Relaxed structures: I41/amd Sn(101) on Pnma Ca2Sn(100)

5 cells of Sn(101) on 2 of Ca2Sn(100), with [1-3-1] along [001]; the film is strained by +4.2% and −5.0% in the plane and +1.2% along its normal. The learned potential PET-MAD placed the film on the substrate, for up to three pairs of terminations. DFT then relaxed up to 6 Å on each side of the interface, with the rest of the substrate held and the rest of the film rigid, and the same atoms of each slab alone.

The interface (Ca48Sn74), relaxed in r2SCAN+rVV10:
122
Lattice="0 9.5314 0 -10.081 0 0 0 0 50.4" pbc="T T F"
Ca -8.821 7.791 7.116
Ca -3.781 7.791 7.116
Ca -8.823 3.996 7.601
Ca -3.782 3.996 7.601
Sn -6.299 5.948 8.249
Sn -1.259 5.948 8.249
Sn -8.821 1.107 8.664
Sn -3.781 1.107 8.664
Ca -6.3 9.007 9.355
Ca -1.259 9.007 9.355
Ca -6.295 3.029 10.242
Ca -1.255 3.029 10.242
Ca -8.816 6.538 10.705
Ca -3.776 6.538 10.705
Ca -8.821 0.686 11.802
Ca -3.781 0.686 11.802
Sn -8.821 3.724 12.513
Sn -3.78 3.724 12.513
Sn -6.301 8.49 12.506
Sn -1.26 8.49 12.506
Ca -6.301 5.442 13.245
Ca -1.26 5.442 13.245
Ca -6.301 1.751 14.308
Ca -1.26 1.751 14.308
Ca -8.821 7.78 14.665
Ca -3.78 7.78 14.665
Ca -8.821 4.089 15.729
Ca -3.78 4.089 15.729
Sn -8.821 1.042 16.467
Sn -3.78 1.042 16.467
Sn -6.301 5.807 16.46
Sn -1.26 5.807 16.46
Ca -6.301 8.855 17.198
Ca -1.26 8.855 17.198
Ca -6.301 3.015 18.262
Ca -1.26 3.015 18.262
Ca -8.821 6.517 18.619
Ca -3.78 6.517 18.619
Ca -8.821 0.676 19.682
Ca -3.78 0.676 19.682
Sn -8.821 3.724 20.42
Sn -3.78 3.724 20.42
Sn -6.301 8.49 20.414
Sn -1.26 8.49 20.414
Ca -6.301 5.442 21.152
Ca -1.26 5.442 21.152
Ca -6.301 1.751 22.215
Ca -1.26 1.751 22.215
Ca -8.821 7.78 22.573
Ca -3.78 7.78 22.573
Ca -8.821 4.089 23.636
Ca -3.78 4.089 23.636
Sn -8.821 1.042 24.374
Sn -3.78 1.042 24.374
Sn -6.301 5.807 24.367
Sn -1.26 5.807 24.367
Ca -6.29 8.845 25.07
Ca -1.269 8.847 25.059
Ca -1.278 3.009 26.15
Ca -6.268 3.009 26.157
Ca -8.819 6.429 26.568
Ca -3.778 6.441 26.638
Ca -8.805 0.435 27.585
Ca -3.768 0.479 27.724
Sn -6.289 8.234 28.092
Sn -1.243 8.231 28.063
Sn -8.808 3.533 28.261
Sn -3.774 3.651 28.3
Ca -1.066 5.449 29.527
Ca -6.52 5.455 29.52
Ca -6.307 1.821 29.831
Ca -1.208 1.829 29.769
Sn -1.219 8.346 30.995
Sn -6.443 8.353 31.048
Sn -3.819 4.78 31.09
Sn -8.896 3.582 31.284
Sn -3.684 0.746 31.492
Sn -8.884 0.448 31.735
Sn -8.831 6.593 31.821
Sn -3.8 7.468 32.445
Sn -1.858 3.153 32.543
Sn -6.029 3.377 32.552
Sn -4.119 1.389 34.422
Sn -8.325 9.187 34.502
Sn -6.158 5.373 34.717
Sn -9.214 6.29 34.687
Sn -10.068 3.399 34.833
Sn -1.991 7.136 34.821
Sn -1.257 0.546 35.038
Sn -3.264 4.405 34.99
Sn -5.451 8.277 34.994
Sn -7.306 2.358 35.107
Sn -5.535 1.893 37.402
Sn -1.503 3.799 37.402
Sn -7.551 5.705 37.402
Sn -3.519 7.611 37.402
Sn -9.567 9.518 37.402
Sn -2.675 0.995 37.832
Sn -8.724 2.901 37.832
Sn -4.691 4.807 37.832
Sn -0.659 6.713 37.832
Sn -6.708 8.62 37.832
Sn -0.987 0.458 40.426
Sn -7.036 2.365 40.426
Sn -3.003 4.271 40.426
Sn -9.052 6.177 40.426
Sn -5.019 8.083 40.426
Sn -4.119 1.447 40.568
Sn -0.087 3.353 40.568
Sn -6.135 5.259 40.568
Sn -2.103 7.166 40.568
Sn -8.152 9.072 40.568
Sn -2.5 0.93 43.134
Sn -8.549 2.836 43.134
Sn -4.516 4.742 43.134
Sn -0.484 6.649 43.134
Sn -6.532 8.555 43.134
Sn -5.548 1.892 43.285
Sn -1.516 3.798 43.285
Sn -7.564 5.704 43.285
Sn -3.532 7.611 43.285
Sn -9.58 9.517 43.285

The strained slab of I41/amd Sn(101) alone (Sn50), relaxed in r2SCAN+rVV10:
50
Lattice="0 9.5314 0 -10.081 0 0 0 0 25.6" pbc="T T F"
Sn -2.626 0.948 7.298
Sn -8.674 2.854 7.298
Sn -4.642 4.761 7.295
Sn -0.609 6.667 7.297
Sn -6.658 8.573 7.298
Sn -9.805 0.043 7.39
Sn -5.772 1.949 7.39
Sn -1.74 3.856 7.389
Sn -7.788 5.761 7.388
Sn -3.756 7.668 7.39
Sn -4.175 1.407 9.911
Sn -0.143 3.313 9.911
Sn -6.191 5.22 9.91
Sn -2.159 7.126 9.911
Sn -8.208 9.032 9.911
Sn -1.243 0.495 10.077
Sn -7.291 2.402 10.077
Sn -3.259 4.308 10.076
Sn -9.307 6.214 10.076
Sn -5.275 8.121 10.077
Sn -5.577 1.864 12.579
Sn -1.544 3.77 12.579
Sn -7.593 5.677 12.579
Sn -3.56 7.583 12.579
Sn -9.609 9.489 12.579
Sn -2.717 0.966 13.009
Sn -8.765 2.872 13.009
Sn -4.733 4.779 13.009
Sn -0.701 6.685 13.009
Sn -6.749 8.591 13.009
Sn -1.028 0.43 15.602
Sn -7.077 2.336 15.602
Sn -3.045 4.242 15.602
Sn -9.093 6.149 15.602
Sn -5.061 8.055 15.602
Sn -4.161 1.418 15.745
Sn -0.128 3.324 15.745
Sn -6.177 5.231 15.745
Sn -2.144 7.137 15.745
Sn -8.193 9.043 15.745
Sn -2.541 0.901 18.311
Sn -8.59 2.808 18.311
Sn -4.558 4.714 18.311
Sn -0.525 6.62 18.311
Sn -6.574 8.527 18.311
Sn -5.59 1.863 18.462
Sn -1.557 3.77 18.462
Sn -7.606 5.676 18.462
Sn -3.573 7.582 18.462
Sn -9.622 9.488 18.462
